Relaxed structures: F-43m ZnTe(110) on P31c Ge3N4(10-10)

2 cells of ZnTe(110) on 1 of Ge3N4(10-10), with [001] along [0001]; the film is strained by −2.5% and −4.6% in the plane and +2.6% along its normal. The learned potential PET-MAD placed the film on the substrate, for up to three pairs of terminations. DFT then relaxed up to 6 Å on each side of the interface, with the rest of the substrate held and the rest of the film rigid, and the same atoms of each slab alone.

The interface (36 Ge, 48 N, 18 Te and 18 Zn atoms), relaxed in r2SCAN+rVV10:
120
Lattice="5.9356 0 0 0 8.2073 0 0 0 53.76" pbc="T T F"
Ge 5.858 0.799 6.702
N 1.714 1.063 6.848
N 2.252 4.078 7.057
N 4.511 1.734 7.333
N 0.108 7.285 7.284
Ge 2.747 2.467 7.397
N 3.145 6.63 7.674
Ge 1.814 7.738 7.944
Ge 2.812 4.948 8.52
Ge 4.748 6.827 8.506
Ge 4.685 1.698 9.245
N 4.598 5.161 9.232
N 3.068 2.528 9.347
N 1.698 0.004 9.719
N 0.208 2.604 9.754
N 4.726 8.18 9.753
N 1.564 5.278 9.896
Ge 5.91 4.372 10.233
Ge 1.727 1.727 10.299
Ge 1.751 6.816 10.881
Ge 4.731 7.851 11.525
N 0.26 6.886 11.943
N 3.227 6.915 11.96
N 1.616 1.777 12.129
N 5.563 4.104 12.057
N 4.583 1.226 12.447
Ge 5.935 2.436 12.737
Ge 5.935 5.526 13.161
Ge 2.967 1.423 13.322
Ge 2.967 6.54 13.746
N 1.616 5.329 14.036
N 2.595 0 14.426
N 4.583 5.88 14.354
N 0.26 2.811 14.523
N 3.227 2.782 14.54
Ge 1.762 3.767 14.994
Ge 4.73 2.712 15.604
Ge 2.967 0.245 16.21
Ge 4.73 5.831 16.186
N 4.583 1.101 16.477
N 1.767 4.104 16.795
N 4.735 4.104 16.795
N 0.26 6.717 16.812
N 3.227 6.717 16.779
N 1.616 1.101 17.113
Ge 5.935 0.245 17.381
Ge 1.762 5.831 17.404
Ge 1.762 2.712 17.987
Ge 4.73 3.767 18.596
N 0.26 2.782 19.05
N 3.227 2.811 19.067
N 5.563 0 19.165
N 1.616 5.88 19.237
N 4.583 5.329 19.555
Ge 5.935 6.54 19.845
Ge 5.935 1.423 20.269
Ge 2.967 5.526 20.43
Ge 2.967 2.436 20.854
N 1.616 1.226 21.144
N 4.583 1.777 21.462
N 2.595 4.104 21.534
N 0.26 6.915 21.631
N 3.227 6.886 21.648
Ge 1.76 7.859 22.082
Ge 4.725 6.829 22.709
Ge 4.697 1.727 23.307
Ge 2.95 4.364 23.327
N 4.553 5.24 23.628
N 3.176 2.611 23.837
N 4.716 -0.001 23.901
N 1.739 8.194 23.854
N 0.094 2.601 24.273
N 1.645 5.195 24.295
Ge 1.749 1.7 24.449
Ge 5.862 4.625 24.777
Ge 1.75 6.843 25.122
Ge 4.715 7.723 25.696
N 0.149 6.596 25.984
N 1.557 1.646 26.267
Ge 5.759 2.326 26.337
N 3.055 7.226 26.324
N 5.41 4.06 26.471
N 4.58 1.044 26.755
Ge 2.786 0.685 27.238
Zn 0.325 5.405 27.587
Te 2.233 4.438 28.948
Te 1.626 0.138 29.438
Zn 0.816 2.557 29.868
Te 5.018 6.65 31.214
Te 4.733 2.634 31.432
Zn 3.219 4.832 31.382
Zn 3.399 0.394 31.467
Zn 0.22 6.687 33.543
Te 1.855 0.511 33.591
Zn 0.297 2.583 33.594
Te 1.844 4.659 33.59
Zn 3.258 0.535 35.794
Te 4.822 2.587 35.794
Zn 3.258 4.638 35.794
Te 4.822 6.691 35.794
Te 1.854 0.536 38.001
Zn 0.29 2.587 38.001
Te 1.854 4.639 38.001
Zn 0.29 6.69 38.001
Zn 3.258 0.535 40.208
Te 4.822 2.587 40.208
Zn 3.258 4.638 40.208
Te 4.822 6.691 40.208
Te 1.884 0.539 42.445
Zn 0.311 2.59 42.373
Te 1.884 4.643 42.445
Zn 0.311 6.694 42.373
Te 4.821 2.596 44.564
Te 4.821 6.7 44.564
Zn 3.232 0.544 44.73
Zn 3.232 4.648 44.73
Zn 0.786 2.596 46.276
Zn 0.786 6.7 46.276
Te 2.054 0.545 47.066
Te 2.054 4.649 47.066

The strained slab of F-43m ZnTe(110) alone (18 Te and 18 Zn atoms), relaxed in r2SCAN+rVV10:
36
Lattice="5.9356 0 0 0 8.2073 0 0 0 32" pbc="T T F"
Te 2.059 0.548 6.936
Te 2.059 4.652 6.937
Zn 0.792 2.6 7.728
Zn 0.791 6.704 7.728
Zn 3.241 0.552 9.272
Zn 3.239 4.655 9.274
Te 4.829 2.603 9.439
Te 4.829 6.705 9.44
Te 1.894 0.543 11.559
Zn 0.321 2.595 11.625
Te 1.893 4.647 11.56
Zn 0.32 6.699 11.626
Zn 3.268 0.537 13.791
Te 4.832 2.59 13.791
Zn 3.268 4.641 13.791
Te 4.832 6.694 13.791
Te 1.865 0.538 15.998
Zn 0.301 2.589 15.998
Te 1.865 4.642 15.998
Zn 0.301 6.693 15.998
Zn 3.268 0.537 18.206
Te 4.832 2.59 18.206
Zn 3.268 4.641 18.206
Te 4.832 6.694 18.206
Te 1.895 0.542 20.443
Zn 0.322 2.593 20.371
Te 1.895 4.646 20.443
Zn 0.322 6.697 20.371
Te 4.831 2.599 22.562
Te 4.831 6.702 22.562
Zn 3.243 0.547 22.727
Zn 3.243 4.65 22.727
Zn 0.797 2.599 24.273
Zn 0.797 6.703 24.273
Te 2.064 0.548 25.064
Te 2.064 4.652 25.064
